Relaxed structures from a DFT study of a free-standing (100) film of 8 cation layers cut from polar orthorhombic (Pca21) Hf0.5Zr0.5O2; polar axis c, Hf and Zr in alternate planes, with 2 × (O replaced by 2 F) on each face per 26 Å² cell

They can include metastable forms, forms that only their symmetry keeps from distorting, and reference structures, such as a clean host or a free molecule. Many lattices were held, and may come from another functional. Learned potentials proposed many of the starting structures, and made any amorphous part.

A film (8 F, 8 Hf, 28 O and 8 Zr atoms), relaxed in r2SCAN+rVV10:
52
Lattice="5.0387 0 0 0 5.0614 0 0 0 36.2" pbc="T T F"
F 0.447 3.405 6.99
F 2.654 2.309 7.812
F 2.975 4.853 7.837
F 0.419 0.585 8.372
Zr 1.334 3.684 8.639
Hf 3.653 1.163 9.198
O 4.704 2.994 9.596
O 2.261 4.958 10.218
O 2.349 2.404 10.343
O 4.658 0.482 10.879
Zr 3.692 3.682 11.397
Hf 1.358 1.141 11.746
O 0.372 2.982 12.239
O 2.725 4.944 12.818
O 2.715 2.396 12.97
O 0.352 0.456 13.487
Zr 1.339 3.667 14.026
Hf 3.683 1.133 14.366
O 4.661 2.969 14.868
O 2.318 4.938 15.434
O 2.318 2.39 15.597
O 4.689 0.447 16.111
Zr 3.696 3.66 16.653
Hf 1.353 1.127 16.989
O 0.375 2.961 17.494
O 2.718 4.933 18.057
O 2.72 2.385 18.223
O 0.348 0.44 18.738
Zr 1.342 3.654 19.278
Hf 3.684 1.121 19.615
O 4.663 2.956 20.121
O 2.322 4.927 20.683
O 2.316 2.379 20.845
O 4.69 0.437 21.364
Zr 3.698 3.648 21.901
Hf 1.355 1.116 22.241
O 0.381 2.953 22.748
O 2.716 4.921 23.311
O 2.733 2.372 23.459
O 0.349 0.438 23.991
Zr 1.35 3.643 24.521
Hf 3.685 1.116 24.871
O 4.641 2.958 25.37
O 2.353 4.915 25.937
O 2.267 2.377 26.053
O 4.727 0.422 26.627
Zr 3.665 3.651 27.084
Hf 1.352 1.107 27.601
F 0.447 3.02 27.884
F 2.945 2.26 28.441
F 2.628 4.804 28.456
F 0.402 0.763 29.21
